Relaxed crystal structures

NaLi2PS4 (Pna21), relaxed in r2SCAN:
{"group": "Pna2_1", "cell": {"a": 12.913, "b": 6.752, "c": 8.246}, "sites": [["Li", "4a", 0.3357, 0.3884, 0.033], ["Li", "4a", 0.3315, 0.4121, 0.4634], ["Na", "4a", 0.0055, 0.5483, 0.0475], ["P", "4a", 0.0959, 0.1406, 0.2505], ["S", "4a", 0.1588, 0.2556, 0.0432], ["S", "4a", 0.1659, 0.2384, 0.4586], ["S", "4a", 0.9432, 0.2391, 0.2572], ["S", "4a", 0.1095, 0.8394, 0.2473]]}

NaLi2AsS4 (Pna21), relaxed in r2SCAN:
{"group": "Pna2_1", "cell": {"a": 13.187, "b": 6.736, "c": 8.314}, "sites": [["Li", "4a", 0.3299, 0.3769, 0.033], ["Li", "4a", 0.3279, 0.3881, 0.4697], ["Na", "4a", 0.0029, 0.5222, 0.0235], ["As", "4a", 0.0915, 0.1268, 0.2523], ["S", "4a", 0.1588, 0.2391, 0.0325], ["S", "4a", 0.162, 0.2305, 0.4727], ["S", "4a", 0.9355, 0.2447, 0.2553], ["S", "4a", 0.1068, 0.8064, 0.2513]]}

KLiSiS3 (P21/c), relaxed in r2SCAN:
{"group": "P2_1/n", "cell": {"a": 6.507, "b": 6.515, "c": 14.147, "beta": 93.42}, "sites": [["K", "4e", 0.487, 0.4609, 0.1208], ["Li", "4e", -0.0033, 0.483, 0.2498], ["Si", "4e", -0.0069, -0.0122, 0.1042], ["S", "4e", 0.178, 0.1703, 0.1958], ["S", "4e", 0.8009, 0.7947, 0.1773], ["S", "4e", 0.1756, 0.8262, 0.0031]]}

NaLi2AsS4 (I-42m), relaxed in r2SCAN:
{"group": "I-42m", "cell": {"a": 6.322, "c": 8.411}, "sites": [["Na", "2b", 0, 0, 0.5], ["As", "2a", 0, 0, 0], ["Li", "4d", 0, 0.5, 0.25], ["S", "8i", 0.201, 0.201, 0.1453]]}

Li3PS4 (Pnma), relaxed in r2SCAN:
{"group": "Pnma", "cell": {"a": 13.231, "b": 7.737, "c": 6.365}, "sites": [["Li", "8d", 0.3313, 0.0321, 0.3924], ["Li", "4c", 0.9421, 0.25, 0.6529], ["P", "4c", 0.0858, 0.25, 0.165], ["S", "8d", 0.1564, 0.031, 0.2731], ["S", "4c", 0.9385, 0.25, 0.2636], ["S", "4c", 0.0995, 0.25, 0.8435]]}
